Relaxed point defects in YAl3C3 (P63/mmc)

Each is one defect in a periodic cell, named by the atoms that it adds and removes. Nearby atoms may have rearranged, and its site needn't be the most stable one. Unless it was free, the lattice is the bulk crystal's, which may come from another functional.

C in place of one Y atom (Al54C55Y17, charge +1), loosely relaxed in r2SCAN:
126
Lattice="10.2621 0 0 5.1311 8.8873 0 0 0 17.2751" pbc="T T T"
Y 6.703 0.001 0.011
Y 11.925 2.887 0.023
Y 5.105 2.968 0.101
Y 8.571 2.974 0.069
C 14.075 8.206 1.126
C 8.568 4.959 1.508
C 11.972 5 1.521
C 10.276 7.886 1.541
C 3.4 1.983 1.619
C 6.852 1.97 1.693
C 5.113 5.01 1.664
C 10.292 2.125 1.832
C 6.965 7.89 1.799
Al 5.084 0.935 2.345
Al 1.673 0.99 2.297
Al 8.645 1.067 2.301
Al 3.339 4.001 2.329
Al 6.911 4.034 2.325
Al 5.213 7.032 2.252
Al 10.262 4.074 2.364
Al 11.672 6.751 2.424
Al 8.62 6.857 2.355
Al 6.843 1.988 4.109
Al 10.289 2.033 4.092
Al 5.124 4.98 4.12
Al 6.884 7.921 4.095
C 1.716 1.008 4.324
C 5.132 1.01 4.325
C 8.564 1.008 4.29
Al 3.409 1.991 4.28
C 3.429 3.972 4.313
C 6.838 3.974 4.309
C 11.979 6.936 4.326
C 5.128 6.961 4.266
C 10.268 4.003 4.355
C 8.577 6.915 4.354
Al 8.55 4.949 4.581
Al 11.985 4.938 4.611
Al 10.251 7.932 4.59
Al 13.692 7.932 4.595
Al 1.688 0.979 6.3
Al 5.155 1.076 6.325
Al 8.558 1.086 6.303
Al 3.508 3.937 6.313
Al 6.784 3.925 6.317
Al 10.252 3.886 6.331
Al 5.207 6.891 6.294
Al 11.977 6.929 6.346
Al 8.486 6.95 6.336
C 8.535 4.929 6.94
C 11.991 4.934 6.902
C 10.265 7.929 6.931
C 13.696 7.923 6.889
C 3.437 1.991 7.053
C 6.845 1.995 7.114
C 10.254 1.982 7.106
C 5.146 4.934 7.083
C 6.839 7.906 7.103
Y 6.847 0.001 8.644
Y 1.71 2.948 8.615
Y 3.431 5.917 8.624
Y 10.251 5.915 8.603
Y 5.14 8.886 8.647
Y 8.537 8.886 8.631
Y 5.126 2.966 8.667
Y 8.561 2.963 8.664
Y 6.841 5.931 8.659
C 1.699 0.974 10.172
C 10.265 3.949 10.196
C 5.117 6.901 10.167
C 8.559 6.89 10.188
C 11.965 6.887 10.158
C 5.124 0.952 10.345
C 3.395 3.952 10.321
C 8.555 0.96 10.382
C 6.853 3.948 10.374
Al 3.349 1.934 10.938
Al 6.834 1.954 10.931
Al 5.11 4.993 10.945
Al 10.332 1.989 10.982
Al 8.629 4.965 10.965
Al 11.906 4.957 10.955
Al 10.262 7.798 10.953
Al 13.682 7.792 10.975
Al 6.83 7.895 10.98
Al 5.112 0.948 12.687
Al 8.553 0.948 12.682
Al 3.411 3.931 12.71
Al 6.849 3.945 12.665
C 3.432 1.965 12.921
C 5.125 4.878 12.92
C 6.836 1.946 12.951
C 10.246 1.921 13.003
C 8.548 4.911 12.964
C 11.957 4.907 12.962
C 6.832 7.873 12.958
C 10.248 7.871 12.952
C 13.681 7.871 12.982
Al 10.247 3.902 13.142
Al 8.53 6.891 13.106
Al 1.744 0.96 13.178
Al 5.149 6.848 13.18
Al 11.962 6.892 13.167
Al 3.484 2.021 14.92
Al 6.535 2.133 14.853
Al 5.129 4.81 14.915
Al 12.037 4.843 14.946
Al 8.466 4.857 14.948
Al 10.229 7.961 14.934
Al 10.334 1.853 15.015
Al 13.764 7.807 14.972
Al 6.775 7.904 14.986
C 5.152 6.754 15.446
C 1.824 0.996 15.472
C 10.239 3.868 15.605
C 8.524 6.9 15.606
C 11.973 6.907 15.575
C 5.14 0.996 15.735
C 3.432 3.92 15.759
C 6.835 3.883 15.76
C 8.935 0.668 16.131
Y 3.434 5.908 17.219
Y 10.237 5.916 17.174
Y 6.795 5.993 17.243
Y 8.415 8.883 17.273
C 14.277 8.877 17.261

C in place of one Y atom (Al54C55Y17, charge -1), loosely relaxed in r2SCAN:
126
Lattice="10.2621 0 0 5.1311 8.8873 0 0 0 17.2751" pbc="T T T"
Y 5.132 2.964 0.031
C 14.33 8.204 1.042
C 8.581 4.955 1.507
C 11.976 4.984 1.507
C 10.29 7.884 1.501
C 6.878 1.96 1.616
C 5.139 4.983 1.6
C 3.418 1.978 1.681
C 10.285 2.091 1.807
C 13.408 7.8 1.822
C 6.971 7.863 1.817
Al 5.171 0.9 2.297
Al 1.646 0.951 2.269
Al 8.611 1.159 2.317
Al 3.372 4.039 2.299
Al 6.918 4.004 2.299
Al 10.268 4.055 2.331
Al 5.325 6.881 2.312
Al 8.649 6.869 2.334
Al 11.763 6.811 2.409
Al 3.423 1.98 4.051
Al 10.307 2.019 4.098
Al 6.907 7.92 4.094
Al 6.843 1.983 4.229
C 1.734 1.005 4.305
C 5.139 0.999 4.3
C 8.571 1.001 4.292
C 3.432 3.958 4.301
C 6.859 3.965 4.3
C 10.279 3.988 4.336
Al 5.136 4.945 4.269
C 5.149 6.933 4.288
C 8.594 6.91 4.339
C 11.965 6.912 4.36
Al 8.57 4.949 4.556
Al 11.987 4.935 4.591
Al 10.264 7.919 4.601
Al 13.684 7.905 4.557
Al 1.725 0.997 6.285
Al 5.12 1.079 6.31
Al 8.579 1.063 6.301
Al 3.486 3.898 6.311
Al 6.811 3.931 6.318
Al 10.263 3.886 6.321
Al 5.208 6.91 6.3
Al 8.495 6.946 6.322
Al 11.98 6.918 6.345
C 8.545 4.933 6.92
C 11.993 4.923 6.915
C 10.259 7.928 6.914
C 13.701 7.913 6.889
C 6.84 1.997 7.047
C 5.147 4.93 7.03
C 3.442 1.99 7.108
C 10.272 1.985 7.078
C 6.854 7.906 7.078
Y 0.012 0.009 8.629
Y 3.415 0.006 8.633
Y 6.85 0.009 8.629
Y 1.712 2.956 8.63
Y 8.565 2.963 8.649
Y 3.431 5.93 8.629
Y 10.258 5.923 8.602
Y 5.135 2.966 8.677
Y 6.849 5.939 8.651
C 8.55 0.974 10.146
C 5.12 6.914 10.141
C 11.963 6.905 10.133
C 1.696 0.978 10.156
C 10.257 3.962 10.179
C 8.56 6.9 10.184
C 5.133 0.963 10.311
C 3.401 3.962 10.319
C 6.855 3.957 10.342
Al 3.354 1.933 10.938
Al 6.9 1.925 10.939
Al 5.121 5.013 10.938
Al 11.908 4.977 10.948
Al 10.268 7.826 10.947
Al 10.263 1.958 10.972
Al 8.616 4.969 10.953
Al 6.823 7.909 10.97
Al 13.685 7.898 10.968
Al 5.126 0.983 12.715
Al 3.415 3.945 12.701
Al 6.835 3.944 12.672
C 3.428 1.977 12.919
C 6.816 1.978 12.912
C 5.124 4.908 12.91
C 6.825 7.898 12.949
C 10.253 7.891 12.95
C 13.678 7.895 12.947
C 10.253 1.957 12.953
C 8.543 4.93 12.954
C 11.962 4.931 12.951
Al 10.253 3.921 13.119
Al 8.523 6.916 13.094
Al 1.722 0.993 13.185
Al 8.526 0.992 13.187
Al 5.124 6.883 13.195
Al 11.985 6.918 13.18
Al 3.48 2.009 14.924
Al 6.77 2.039 14.903
Al 5.15 4.84 14.901
Al 8.479 4.9 14.944
Al 12.021 4.865 14.94
Al 10.219 7.974 14.939
Al 10.26 1.876 14.993
Al 6.761 7.942 14.989
Al 13.771 7.948 14.987
C 8.47 1.032 15.449
C 5.132 6.814 15.437
C 1.778 1.026 15.477
C 10.261 3.913 15.6
C 8.52 6.928 15.608
C 11.982 6.918 15.572
C 5.122 1.008 15.735
C 3.435 3.93 15.739
C 6.824 3.938 15.741
Y 6.835 0.04 17.138
Y 3.457 5.903 17.145
Y 8.579 2.934 17.226
Y 10.266 5.929 17.212
Y 6.823 5.968 17.227
Y 11.935 2.902 17.265
Y 8.474 8.883 17.272

C in place of one Y atom (Al54C55Y17, charge -3), loosely relaxed in r2SCAN:
126
Lattice="10.2621 0 0 5.1311 8.8873 0 0 0 17.2751" pbc="T T T"
Y 5.141 2.956 0.039
Y 8.529 8.881 0.009
C 14.275 8.171 0.975
C 8.581 4.927 1.528
C 11.963 4.964 1.531
C 10.25 7.854 1.523
C 6.878 1.944 1.602
C 3.421 1.965 1.704
C 5.138 4.962 1.7
C 10.284 2.073 1.811
C 6.966 7.857 1.805
C 13.416 7.776 1.903
Al 1.645 0.933 2.246
Al 5.242 6.959 2.25
Al 5.176 0.891 2.297
Al 8.603 1.122 2.288
Al 3.347 4.03 2.288
Al 6.938 3.978 2.288
Al 10.264 4.044 2.324
Al 8.638 6.856 2.323
Al 11.751 6.815 2.403
Al 3.418 1.972 4.019
Al 10.303 2.002 4.068
Al 5.138 4.943 4.059
Al 6.895 7.903 4.06
C 1.731 0.99 4.297
C 5.137 0.988 4.298
C 8.57 0.977 4.276
Al 6.847 1.97 4.261
C 3.434 3.953 4.293
C 6.854 3.951 4.293
C 10.273 3.968 4.334
C 5.157 6.922 4.27
C 8.582 6.898 4.336
C 11.941 6.893 4.361
Al 13.67 7.864 4.366
Al 8.564 4.936 4.53
Al 11.982 4.92 4.572
Al 10.252 7.906 4.59
Al 1.723 0.987 6.275
Al 8.584 1.011 6.285
Al 5.111 1.069 6.306
Al 3.506 3.906 6.296
Al 6.788 3.944 6.306
Al 10.259 3.879 6.314
Al 5.183 6.897 6.276
Al 8.485 6.939 6.317
Al 11.996 6.921 6.334
C 8.54 4.929 6.92
C 11.993 4.919 6.913
C 10.255 7.923 6.91
C 13.698 7.901 6.945
C 6.84 1.989 7.015
C 3.44 1.989 7.104
C 10.269 1.974 7.073
C 5.144 4.929 7.08
C 6.846 7.903 7.079
Y 0.009 0.004 8.629
Y 3.415 0.003 8.633
Y 6.852 0.005 8.632
Y 1.71 2.961 8.623
Y 8.561 2.959 8.638
Y 3.429 5.936 8.63
Y 10.259 5.925 8.601
Y 5.136 2.969 8.676
Y 6.842 5.94 8.65
C 8.547 0.981 10.146
C 11.96 6.91 10.143
C 1.7 0.983 10.161
C 10.255 3.966 10.165
C 5.122 6.918 10.153
C 8.563 6.904 10.172
C 5.132 0.966 10.303
C 3.4 3.964 10.315
C 6.856 3.96 10.342
Al 3.362 1.942 10.944
Al 6.894 1.932 10.946
Al 5.118 5.015 10.945
Al 10.262 1.97 10.973
Al 8.618 4.98 10.962
Al 11.908 4.979 10.954
Al 10.263 7.834 10.961
Al 6.834 7.909 10.98
Al 13.686 7.907 10.978
Al 3.417 3.958 12.741
Al 6.839 3.957 12.698
Al 5.129 0.994 12.77
C 3.43 1.989 12.927
C 6.816 1.993 12.916
C 10.261 1.974 12.949
C 5.126 4.922 12.916
C 8.547 4.945 12.961
C 11.966 4.947 12.955
C 6.833 7.911 12.958
C 10.262 7.902 12.963
C 13.684 7.911 12.955
Al 1.724 1.005 13.195
Al 8.529 1.01 13.219
Al 10.258 3.937 13.177
Al 5.13 6.9 13.218
Al 8.531 6.932 13.189
Al 11.997 6.934 13.208
Al 3.487 2.019 14.94
Al 6.775 2.039 14.922
Al 5.155 4.853 14.916
Al 10.265 1.891 14.997
Al 8.475 4.898 14.959
Al 12.034 4.886 14.953
Al 6.763 7.962 15.012
Al 10.258 7.991 14.965
Al 13.784 7.971 15.022
C 8.483 1.065 15.412
C 5.147 6.83 15.424
C 1.779 1.045 15.475
C 10.267 3.938 15.56
C 8.538 6.947 15.569
C 11.993 6.937 15.564
C 5.133 1.034 15.72
C 3.442 3.954 15.719
C 6.822 3.957 15.731
Y 6.892 0.001 17.238
Y 8.581 2.917 17.234
Y 3.461 5.926 17.166
Y 10.265 5.924 17.209
Y 6.813 5.994 17.242
Y 1.683 2.892 17.264

C in place of one Y atom (Al54C55Y17, charge -2, atomic moments summing to 0.5 μB), loosely relaxed in r2SCAN:
126
Lattice="10.2621 0 0 5.1311 8.8873 0 0 0 17.2751" pbc="T T T"
Y 5.14 2.957 0.034
Y 8.507 8.88 0.004
C 14.282 8.188 0.985
C 8.582 4.942 1.516
C 11.967 4.974 1.517
C 10.271 7.87 1.517
C 6.878 1.954 1.581
C 3.418 1.972 1.689
C 5.138 4.971 1.673
C 10.281 2.08 1.812
C 6.965 7.863 1.808
C 13.424 7.789 1.883
Al 1.644 0.942 2.257
Al 5.184 0.902 2.3
Al 8.593 1.144 2.306
Al 3.351 4.028 2.291
Al 6.936 3.976 2.295
Al 10.265 4.049 2.328
Al 5.27 6.937 2.273
Al 8.641 6.863 2.329
Al 11.762 6.812 2.411
Al 3.42 1.977 4.037
Al 10.304 2.01 4.081
Al 5.136 4.945 4.102
Al 6.898 7.912 4.078
C 1.732 0.998 4.301
C 5.138 0.994 4.301
C 8.569 0.989 4.287
Al 6.845 1.979 4.319
C 3.432 3.956 4.295
C 6.854 3.96 4.297
C 10.274 3.978 4.335
C 5.151 6.928 4.275
C 8.586 6.905 4.337
C 11.949 6.9 4.363
Al 13.674 7.883 4.445
Al 8.565 4.943 4.546
Al 11.984 4.926 4.586
Al 10.257 7.912 4.593
Al 1.723 0.991 6.28
Al 8.591 1.026 6.295
Al 5.106 1.068 6.311
Al 3.503 3.906 6.3
Al 10.26 3.882 6.318
Al 6.792 3.953 6.311
Al 5.192 6.897 6.284
Al 8.489 6.944 6.32
Al 11.988 6.921 6.34
C 8.541 4.933 6.918
C 11.994 4.92 6.913
C 10.255 7.926 6.915
C 13.7 7.904 6.923
C 6.839 1.993 7.003
C 3.44 1.99 7.104
C 10.271 1.978 7.077
C 5.144 4.93 7.074
C 6.848 7.904 7.076
Y 0.012 0.005 8.631
Y 3.412 0.007 8.635
Y 6.85 0.008 8.631
Y 1.714 2.956 8.625
Y 8.561 2.96 8.641
Y 3.433 5.932 8.631
Y 10.259 5.925 8.601
Y 5.133 2.969 8.677
Y 6.841 5.941 8.652
C 8.547 0.978 10.143
C 11.962 6.908 10.14
C 1.697 0.98 10.162
C 10.255 3.963 10.168
C 5.121 6.918 10.151
C 8.562 6.902 10.175
C 5.132 0.964 10.314
C 3.4 3.962 10.321
C 6.856 3.958 10.341
Al 3.357 1.938 10.942
Al 6.899 1.93 10.942
Al 5.12 5.014 10.942
Al 10.261 1.965 10.972
Al 8.618 4.976 10.958
Al 11.906 4.977 10.951
Al 10.264 7.826 10.955
Al 6.831 7.907 10.978
Al 13.686 7.904 10.974
Al 5.129 0.988 12.731
Al 3.417 3.951 12.717
Al 6.839 3.951 12.686
C 3.43 1.982 12.925
C 6.816 1.986 12.914
C 10.258 1.966 12.95
C 5.125 4.914 12.913
C 8.547 4.937 12.958
C 11.966 4.939 12.953
C 6.831 7.904 12.955
C 10.26 7.897 12.958
C 13.683 7.903 12.95
Al 1.724 0.998 13.187
Al 8.528 1.002 13.207
Al 10.257 3.929 13.152
Al 5.129 6.891 13.205
Al 8.53 6.924 13.153
Al 11.993 6.926 13.188
Al 3.486 2.012 14.933
Al 6.771 2.037 14.912
Al 5.153 4.846 14.908
Al 12.032 4.878 14.946
Al 10.263 1.883 14.993
Al 8.478 4.898 14.952
Al 6.763 7.953 15.002
Al 10.246 7.986 14.954
Al 13.779 7.96 15.003
C 8.477 1.051 15.419
C 5.141 6.821 15.429
C 1.779 1.035 15.477
C 10.267 3.927 15.574
C 8.533 6.937 15.585
C 11.993 6.926 15.572
C 5.13 1.02 15.734
C 3.44 3.941 15.732
C 6.823 3.948 15.736
Y 6.877 0.02 17.199
Y 8.585 2.919 17.227
Y 3.461 5.918 17.156
Y 10.266 5.927 17.211
Y 6.819 5.984 17.236
Y 1.673 2.895 17.26

C in place of one Al atom (Al53C55Y18, charge +1), loosely relaxed in r2SCAN:
126
Lattice="10.2621 0 0 5.1311 8.8873 0 0 0 17.2751" pbc="T T T"
Y 3.424 0.001 0.008
Y 6.838 0 0.009
Y 5.132 2.964 0.001
Y 3.421 5.926 0
Y 6.841 5.925 0.002
Y 10.263 5.928 0.007
C 10.265 1.98 1.429
C 5.135 4.942 1.603
C 10.267 7.904 1.614
C 3.406 1.975 1.667
C 6.865 1.973 1.674
C 8.57 4.929 1.656
C 11.962 4.927 1.678
C 6.842 7.924 1.685
C 13.69 7.923 1.666
Al 1.642 1.043 2.277
Al 5.133 0.992 2.334
Al 8.629 1.032 2.277
Al 10.261 3.869 2.277
Al 3.433 3.955 2.323
Al 6.843 3.961 2.322
Al 5.129 6.907 2.32
Al 8.562 6.911 2.331
Al 11.976 6.919 2.333
C 5.139 1.002 4.318
C 1.354 1.209 4.317
C 8.92 1.205 4.317
Al 3.36 2.021 4.323
Al 6.911 2.02 4.304
C 10.268 1.98 4.317
C 10.273 3.535 4.317
C 3.445 3.968 4.318
C 6.832 3.968 4.318
Al 5.137 4.943 4.33
Al 8.554 4.87 4.34
Al 11.979 4.866 4.294
C 5.139 6.9 4.317
C 8.556 6.918 4.318
C 11.985 6.916 4.318
Al 6.782 7.938 4.268
Al 10.269 7.907 4.33
Al 13.753 7.939 4.32
Al 5.137 0.995 6.303
Al 3.425 3.958 6.313
Al 6.84 3.952 6.314
Al 5.142 6.917 6.312
Al 8.548 6.921 6.305
Al 11.978 6.912 6.303
Al 1.64 1.028 6.356
Al 8.628 1.035 6.356
Al 10.272 3.868 6.357
C 3.405 1.973 6.964
C 6.866 1.973 6.973
C 5.136 4.942 7.026
C 8.571 4.927 6.962
C 11.963 4.927 6.978
C 6.842 7.923 6.99
C 10.266 7.905 7.017
C 13.692 7.924 6.966
C 10.267 1.978 7.204
Y 3.419 0 8.628
Y 6.841 0 8.625
Y 5.132 2.961 8.634
Y 6.843 5.929 8.633
Y 10.261 5.925 8.626
Y 13.683 5.927 8.632
Y 10.263 0.008 8.67
Y 8.559 2.959 8.668
Y 11.967 2.958 8.666
C 5.125 0.982 10.236
C 3.419 3.947 10.244
C 6.831 3.947 10.244
C 5.124 6.903 10.246
C 8.545 6.907 10.237
C 11.965 6.907 10.233
C 1.711 0.979 10.267
C 8.539 0.98 10.264
C 10.256 3.953 10.263
Al 10.257 7.894 10.949
Al 3.419 1.968 10.956
Al 6.832 1.967 10.957
Al 10.257 1.972 10.962
Al 5.125 4.933 10.954
Al 8.547 4.937 10.957
Al 11.966 4.938 10.956
Al 6.84 7.893 10.958
Al 13.671 7.894 10.956
Al 5.123 0.981 12.95
Al 8.543 6.905 12.95
Al 1.704 0.979 12.95
Al 8.542 0.98 12.953
C 3.414 1.968 12.956
C 6.827 1.967 12.956
C 10.252 1.967 12.955
Al 3.415 3.944 12.952
Al 6.831 3.944 12.954
Al 10.254 3.946 12.958
C 5.121 4.929 12.955
C 8.538 4.931 12.956
C 11.965 4.932 12.955
Al 5.122 6.904 12.951
Al 11.964 6.906 12.952
C 6.832 7.888 12.957
C 10.252 7.891 12.956
C 13.671 7.888 12.955
Al 10.257 1.97 14.948
Al 3.419 1.967 14.954
Al 6.831 1.967 14.954
Al 5.125 4.933 14.955
Al 8.546 4.939 14.954
Al 11.967 4.938 14.954
Al 6.841 7.893 14.955
Al 10.256 7.896 14.962
Al 13.672 7.894 14.953
C 10.256 3.952 15.648
C 1.71 0.979 15.653
C 5.124 0.983 15.68
C 8.539 0.979 15.651
C 3.419 3.947 15.667
C 6.83 3.947 15.667
C 5.124 6.903 15.669
C 8.545 6.908 15.681
C 11.966 6.907 15.677
Y 10.261 0.004 17.24
Y 8.554 2.962 17.24
Y 11.971 2.963 17.243

Y in place of one C atom (Al54C53Y19, charge +1), loosely relaxed in r2SCAN:
126
Lattice="10.2621 0 0 5.1311 8.8873 0 0 0 17.2751" pbc="T T T"
C 11.993 4.956 1.528
C 13.692 7.797 1.474
C 6.941 1.978 1.596
C 8.576 4.918 1.614
C 3.444 1.969 1.694
C 5.112 4.915 1.69
C 6.813 7.856 1.652
C 10.285 7.848 1.762
Al 1.766 0.938 2.289
Al 5.202 1.027 2.287
Al 3.361 3.975 2.313
Al 6.799 3.981 2.305
Al 5.094 6.917 2.296
Al 8.477 6.891 2.287
Al 12.119 6.866 2.275
Al 7.976 0.448 2.48
Y 9.298 2.707 2.473
Al 10.379 5.056 2.638
Al 10.286 7.89 4.008
Al 3.466 1.958 4.115
Al 5.14 4.918 4.142
Al 6.85 7.867 4.195
C 1.771 0.954 4.314
C 5.171 0.967 4.297
C 8.613 0.997 4.28
C 3.457 3.92 4.323
C 6.869 3.938 4.314
C 10.284 3.963 4.32
C 5.156 6.885 4.312
C 8.586 6.902 4.299
C 11.992 6.888 4.298
Al 6.829 1.983 4.587
Al 12.072 4.913 4.689
Al 8.509 4.962 4.661
Al 13.734 7.838 4.659
Al 10.397 1.909 4.797
Al 1.887 0.898 6.333
Al 5.094 0.917 6.307
Al 8.537 0.974 6.35
Al 3.542 3.862 6.318
Al 6.786 3.965 6.338
Al 5.24 6.84 6.31
Al 8.602 7.003 6.319
Al 11.889 6.963 6.324
Al 10.271 3.99 6.37
C 6.842 1.957 6.881
C 10.3 1.961 6.851
C 12.004 4.933 6.873
C 8.552 4.952 6.882
C 13.696 7.884 6.852
C 3.471 1.935 7.087
C 5.159 4.914 7.083
C 6.889 7.877 7.058
C 10.264 7.902 7.116
Y 1.744 2.954 8.641
Y 8.565 2.96 8.649
Y 3.445 5.915 8.618
Y 5.162 8.877 8.63
Y 5.148 2.953 8.672
Y 6.865 5.925 8.664
Y 10.276 5.932 8.677
Y 8.583 8.883 8.713
Y 11.98 8.885 8.663
C 8.566 0.98 10.138
C 10.268 3.929 10.139
C 11.99 6.895 10.14
C 1.695 0.987 10.169
C 3.418 3.944 10.158
C 6.865 3.927 10.16
C 5.128 6.908 10.152
C 5.149 0.977 10.323
C 8.562 6.888 10.323
Al 6.904 1.991 10.949
Al 5.138 4.932 10.947
Al 8.563 4.863 10.95
Al 6.79 7.922 10.95
Al 13.69 7.888 10.949
Al 3.374 2.002 10.953
Al 10.264 1.967 10.955
Al 11.982 4.931 10.952
Al 10.335 7.854 10.951
Al 5.13 0.979 12.724
Al 8.552 6.908 12.712
C 3.42 1.967 12.927
C 6.84 1.965 12.917
C 10.263 1.967 12.938
C 5.13 4.932 12.922
C 8.552 4.933 12.919
C 11.974 4.926 12.926
C 6.845 7.894 12.927
C 10.26 7.889 12.921
C 13.685 7.891 12.926
Al 1.714 0.982 13.081
Al 8.556 0.983 13.123
Al 3.425 3.944 13.068
Al 6.846 3.946 13.111
Al 10.263 3.944 13.126
Al 5.139 6.91 13.075
Al 11.972 6.906 13.15
Al 3.459 1.942 14.93
Al 6.735 1.915 14.886
Al 5.127 4.934 14.928
Al 11.981 4.916 14.93
Al 8.551 5.042 14.894
Al 6.893 7.879 14.933
Al 10.185 7.925 14.905
Al 13.698 7.887 14.928
Al 10.286 1.962 14.951
C 8.53 0.983 15.508
C 6.839 3.952 15.481
C 10.251 3.973 15.503
C 11.965 6.913 15.498
C 1.736 0.982 15.568
C 3.436 3.938 15.555
C 5.156 6.917 15.555
C 5.114 0.977 15.679
C 8.552 6.933 15.695
Y 8.427 2.991 16.959
Y 1.722 2.975 17.236
Y 3.428 5.903 17.189
Y 6.828 5.937 17.249
Y 10.271 5.904 17.175
Y 11.96 8.854 17.151
Y 15.373 8.869 17.226
Y 3.421 0.005 17.26
Y 5.098 2.956 17.26

Y in place of one C atom (Al54C53Y19, charge +3), loosely relaxed in r2SCAN:
126
Lattice="10.2621 0 0 5.1311 8.8873 0 0 0 17.2751" pbc="T T T"
Y 5.121 2.937 0.071
C 6.791 7.864 1.482
C 13.748 7.863 1.492
C 8.571 4.954 1.581
C 11.914 4.958 1.639
C 10.276 7.775 1.632
C 3.394 1.928 1.714
C 6.895 1.937 1.703
C 5.129 4.906 1.73
Al 8.374 6.976 2.243
Al 12.171 6.983 2.246
Al 1.789 0.784 2.326
Al 5.146 0.835 2.325
Al 8.486 0.773 2.318
Y 10.202 3.339 2.254
Al 3.326 3.987 2.33
Al 6.921 3.98 2.318
Al 5.134 6.945 2.303
Al 10.292 5.83 3.217
Al 3.439 1.958 4.078
Al 6.847 1.963 4.095
Al 5.137 4.904 4.052
C 1.726 0.961 4.306
C 5.145 0.997 4.318
C 8.57 0.967 4.298
C 3.466 3.902 4.337
C 6.819 3.909 4.33
C 8.654 6.824 4.268
C 11.899 6.825 4.275
C 5.142 6.873 4.306
C 10.27 4.035 4.412
Al 6.847 7.845 4.555
Al 13.696 7.848 4.562
Al 12.098 4.843 4.724
Al 8.446 4.851 4.722
Al 10.273 7.986 4.667
Al 10.279 1.905 4.76
Al 1.845 0.981 6.328
Al 8.438 0.986 6.322
Al 5.139 1.089 6.332
Al 3.56 3.853 6.343
Al 6.718 3.859 6.339
Al 5.138 6.78 6.304
Al 10.269 3.973 6.418
Al 8.576 6.888 6.36
Al 11.967 6.885 6.367
C 10.269 1.955 6.861
C 8.517 4.91 6.907
C 12.016 4.906 6.915
C 6.865 7.859 6.863
C 10.266 7.899 6.881
C 13.674 7.865 6.852
C 3.453 1.952 7.125
C 6.822 1.957 7.106
C 5.137 4.89 7.132
Y 8.541 2.946 8.649
Y 5.136 8.869 8.595
Y 5.141 2.945 8.73
Y 1.735 2.951 8.665
Y 3.438 5.896 8.671
Y 6.842 5.898 8.652
Y 10.262 5.91 8.7
Y 8.575 8.876 8.676
Y 11.969 8.882 8.674
C 1.69 0.955 10.132
C 8.558 0.956 10.141
C 6.855 3.931 10.206
C 10.254 3.928 10.168
C 5.125 6.902 10.161
C 8.551 6.881 10.236
C 11.963 6.885 10.152
C 5.129 0.948 10.307
C 3.403 3.932 10.299
Al 3.363 1.929 10.949
Al 10.258 1.938 10.945
Al 6.809 7.902 10.94
Al 13.68 7.886 10.949
Al 6.893 1.97 10.955
Al 5.166 4.945 10.957
Al 8.547 4.889 10.955
Al 11.933 4.943 10.959
Al 10.287 7.837 10.957
Al 5.126 0.961 12.753
Al 3.41 3.936 12.785
C 3.413 1.953 12.924
C 6.83 1.952 12.925
C 10.253 1.952 12.931
C 5.12 4.921 12.934
C 8.545 4.919 12.934
C 11.961 4.919 12.934
Al 8.542 6.897 12.884
C 6.828 7.883 12.924
C 10.251 7.878 12.931
C 13.672 7.881 12.927
Al 6.836 3.934 13.045
Al 5.121 6.898 13.034
Al 1.704 0.971 13.114
Al 8.542 0.969 13.094
Al 10.256 3.931 13.054
Al 11.962 6.897 13.123
Al 6.751 1.929 14.904
Al 3.5 1.967 14.902
Al 10.253 1.968 14.931
Al 5.095 4.89 14.928
Al 11.99 4.912 14.922
Al 8.559 4.977 14.916
Al 6.867 7.843 14.919
Al 10.22 7.895 14.92
Al 13.679 7.867 14.923
C 8.524 0.976 15.547
C 11.964 6.904 15.527
C 1.724 0.98 15.551
C 6.829 3.934 15.561
C 10.257 3.939 15.571
C 5.121 6.902 15.593
C 8.541 6.911 15.636
C 5.119 0.982 15.693
C 3.42 3.934 15.681
Y 1.82 2.934 17.095
Y 8.428 2.955 17.064
Y 5.145 8.838 17.147
Y 3.437 5.892 17.215
Y 6.821 5.892 17.231
Y 8.569 8.849 17.193
Y 11.963 8.847 17.182
Y 10.264 5.892 17.273
